Relaxed structures: Ag2AsOF5

Biaxial strain was applied to Ag2AsOF5 in the (001) plane. Positive strain is tensile. Indices refer to the conventional cell of the ordered crystal (Imm2). The atoms and the rest of the lattice relaxed, so that the only stress is the imposed one.

Ag2AsOF5 (Imm2), relaxed in HSE06 (VASP):
{"group": "Imm2", "cell": {"a": 6.35, "b": 7.846, "c": 6.478}, "sites": [["Ag", "4d", 0, 0.2415, 0.999], ["As", "2a", 0, 0, 0.5672], ["F", "2a", 0, 0, 0.2924], ["F", "4c", 0.2161, 0.5, 0.0435], ["F", "4d", 0, 0.2244, 0.5442], ["O", "2a", 0, 0, 0.8282]]}

Ag2AsOF5 (Imm2), relaxed in PBEsol (VASP):
{"group": "Imm2", "cell": {"a": 6.265, "b": 7.725, "c": 6.346}, "sites": [["Ag", "4d", 0, 0.2445, 0.9966], ["As", "2a", 0, 0, 0.5672], ["F", "2a", 0, 0, 0.284], ["F", "4c", 0.2073, 0.5, 0.045], ["F", "4d", 0, 0.2305, 0.5445], ["O", "2a", 0, 0, 0.8376]]}

Ag2AsOF5 (Imm2), relaxed in MS-PBEl (VASP):
{"group": "Imm2", "cell": {"a": 6.452, "b": 7.888, "c": 6.592}, "sites": [["Ag", "4d", 0, 0.2443, 0.9894], ["As", "2a", 0, 0, 0.5688], ["F", "2a", 0, 0, 0.2951], ["F", "4c", 0.2142, 0.5, 0.0467], ["F", "4d", 0, 0.2271, 0.5474], ["O", "2a", 0, 0, 0.8303]]}

Ag2AsOF5 (Imm2), -2% biaxial strain in the (001) plane, relaxed in HSE06 (VASP):
{"group": "Imm2", "cell": {"a": 6.222, "b": 7.69, "c": 6.619}, "sites": [["Ag", "4d", 0, 0.2373, 0.9999], ["As", "2a", 0, 0, 0.5665], ["F", "2a", 0, 0, 0.297], ["F", "4c", 0.2116, 0.5, 0.0439], ["F", "4d", 0, 0.2288, 0.5441], ["O", "2a", 0, 0, 0.8218]]}

Ag2AsOF5 (Imm2), -2% biaxial strain in the (001) plane, relaxed in PBEsol (VASP):
{"group": "Imm2", "cell": {"a": 6.14, "b": 7.571, "c": 6.49}, "sites": [["Ag", "4d", 0, 0.24, 0.998], ["As", "2a", 0, 0, 0.5663], ["F", "2a", 0, 0, 0.2885], ["F", "4c", 0.2033, 0.5, 0.0458], ["F", "4d", 0, 0.235, 0.5441], ["O", "2a", 0, 0, 0.8306]]}

Ag2AsOF5 (Imm2), -2% biaxial strain in the (001) plane, relaxed in r2SCAN (VASP):
{"group": "Imm2", "cell": {"a": 6.063, "b": 7.713, "c": 6.395}, "sites": [["Ag", "4d", 0, 0.2382, 0.0079], ["As", "2a", 0, 0, 0.5653], ["F", "2a", 0, 0, 0.2851], ["F", "4c", 0.2043, 0.5, 0.0417], ["F", "4d", 0, 0.2293, 0.5407], ["O", "2a", 0, 0, 0.8301]]}

Ag2AsOF5 (Imm2), -1% biaxial strain in the (001) plane, relaxed in HSE06 (VASP):
{"group": "Imm2", "cell": {"a": 6.286, "b": 7.768, "c": 6.545}, "sites": [["Ag", "4d", 0, 0.2396, 0.9994], ["As", "2a", 0, 0, 0.5669], ["F", "2a", 0, 0, 0.2946], ["F", "4c", 0.2138, 0.5, 0.0437], ["F", "4d", 0, 0.2266, 0.5442], ["O", "2a", 0, 0, 0.8251]]}

Ag2AsOF5 (Imm2), -1% biaxial strain in the (001) plane, relaxed in PBEsol (VASP):
{"group": "Imm2", "cell": {"a": 6.202, "b": 7.648, "c": 6.413}, "sites": [["Ag", "4d", 0, 0.2424, 0.9973], ["As", "2a", 0, 0, 0.5667], ["F", "2a", 0, 0, 0.2861], ["F", "4c", 0.2053, 0.5, 0.0454], ["F", "4d", 0, 0.2327, 0.5443], ["O", "2a", 0, 0, 0.8343]]}

Ag2AsOF5 (Imm2), -1% biaxial strain in the (001) plane, relaxed in r2SCAN (VASP):
{"group": "Imm2", "cell": {"a": 6.125, "b": 7.791, "c": 6.322}, "sites": [["Ag", "4d", 0, 0.2407, 0.0068], ["As", "2a", 0, 0, 0.5657], ["F", "2a", 0, 0, 0.2829], ["F", "4c", 0.2062, 0.5, 0.0417], ["F", "4d", 0, 0.2271, 0.5409], ["O", "2a", 0, 0, 0.8336]]}

Ag2AsOF5 (Imm2), +1% biaxial strain in the (001) plane, relaxed in HSE06 (VASP):
{"group": "Imm2", "cell": {"a": 6.413, "b": 7.925, "c": 6.418}, "sites": [["Ag", "4d", 0, 0.2429, 0.9987], ["As", "2a", 0, 0, 0.5674], ["F", "2a", 0, 0, 0.2904], ["F", "4c", 0.2183, 0.5, 0.0432], ["F", "4d", 0, 0.2224, 0.5443], ["O", "2a", 0, 0, 0.8309]]}

Ag2AsOF5 (Imm2), +1% biaxial strain in the (001) plane, relaxed in PBEsol (VASP):
{"group": "Imm2", "cell": {"a": 6.328, "b": 7.802, "c": 6.289}, "sites": [["Ag", "4d", 0, 0.2462, 0.9959], ["As", "2a", 0, 0, 0.5676], ["F", "2a", 0, 0, 0.2824], ["F", "4c", 0.2093, 0.5, 0.0445], ["F", "4d", 0, 0.2284, 0.5448], ["O", "2a", 0, 0, 0.8405]]}

Ag2AsOF5 (Imm2), +1% biaxial strain in the (001) plane, relaxed in r2SCAN (VASP):
{"group": "Imm2", "cell": {"a": 6.249, "b": 7.949, "c": 6.205}, "sites": [["Ag", "4d", 0, 0.2446, 0.0048], ["As", "2a", 0, 0, 0.5665], ["F", "2a", 0, 0, 0.2795], ["F", "4c", 0.21, 0.5, 0.0415], ["F", "4d", 0, 0.2229, 0.5414], ["O", "2a", 0, 0, 0.8396]]}

Ag2AsOF5 (Imm2), +2% biaxial strain in the (001) plane, relaxed in HSE06 (VASP):
{"group": "Imm2", "cell": {"a": 6.476, "b": 8.004, "c": 6.366}, "sites": [["Ag", "4d", 0, 0.2441, 0.9984], ["As", "2a", 0, 0, 0.5677], ["F", "2a", 0, 0, 0.2887], ["F", "4c", 0.2206, 0.5, 0.0429], ["F", "4d", 0, 0.2204, 0.5444], ["O", "2a", 0, 0, 0.8334]]}

Ag2AsOF5 (Imm2), +2% biaxial strain in the (001) plane, relaxed in PBEsol (VASP):
{"group": "Imm2", "cell": {"a": 6.39, "b": 7.88, "c": 6.238}, "sites": [["Ag", "4d", 0, 0.2476, 0.9954], ["As", "2a", 0, 0, 0.568], ["F", "2a", 0, 0, 0.2808], ["F", "4c", 0.2114, 0.5, 0.0442], ["F", "4d", 0, 0.2264, 0.5451], ["O", "2a", 0, 0, 0.8431]]}

Ag2AsOF5 (Imm2), +2% biaxial strain in the (001) plane, relaxed in r2SCAN (VASP):
{"group": "Imm2", "cell": {"a": 6.311, "b": 8.027, "c": 6.158}, "sites": [["Ag", "4d", 0, 0.246, 0.004], ["As", "2a", 0, 0, 0.5668], ["F", "2a", 0, 0, 0.2782], ["F", "4c", 0.212, 0.5, 0.0414], ["F", "4d", 0, 0.2209, 0.5417], ["O", "2a", 0, 0, 0.842]]}

Ag2AsOF5 (Imm2), +2% biaxial strain in the (001) plane, relaxed in MS-PBEl (VASP):
{"group": "Imm2", "cell": {"a": 6.581, "b": 8.046, "c": 6.47}, "sites": [["Ag", "4d", 0, 0.2462, 0.9904], ["As", "2a", 0, 0, 0.5691], ["F", "2a", 0, 0, 0.2906], ["F", "4c", 0.2188, 0.5, 0.0455], ["F", "4d", 0, 0.223, 0.5471], ["O", "2a", 0, 0, 0.8355]]}

Ag2AsOF5 (Imm2), +2% biaxial strain in the (001) plane, other dimensions held, relaxed in HSE06 (VASP):
{"group": "Imm2", "cell": {"a": 6.476, "b": 8.004, "c": 6.478}, "sites": [["Ag", "4d", 0, 0.243, 0.9942], ["As", "2a", 0, 0, 0.5683], ["F", "2a", 0, 0, 0.2938], ["F", "4c", 0.2206, 0.5, 0.044], ["F", "4d", 0, 0.2203, 0.5462], ["O", "2a", 0, 0, 0.83]]}

Ag2AsOF5 (Imm2), +2% biaxial strain in the (001) plane, other dimensions held, relaxed in PBEsol (VASP):
{"group": "Imm2", "cell": {"a": 6.39, "b": 7.88, "c": 6.346}, "sites": [["Ag", "4d", 0, 0.2467, 0.9913], ["As", "2a", 0, 0, 0.5685], ["F", "2a", 0, 0, 0.2859], ["F", "4c", 0.2113, 0.5, 0.0452], ["F", "4d", 0, 0.2262, 0.547], ["O", "2a", 0, 0, 0.8397]]}

Ag2AsOF5 (Imm2), +2% biaxial strain in the (001) plane, other dimensions held, relaxed in r2SCAN (VASP):
{"group": "Imm2", "cell": {"a": 6.311, "b": 8.027, "c": 6.259}, "sites": [["Ag", "4d", 0, 0.2447, 0.0009], ["As", "2a", 0, 0, 0.5672], ["F", "2a", 0, 0, 0.2825], ["F", "4c", 0.2121, 0.5, 0.0423], ["F", "4d", 0, 0.2207, 0.5432], ["O", "2a", 0, 0, 0.8386]]}
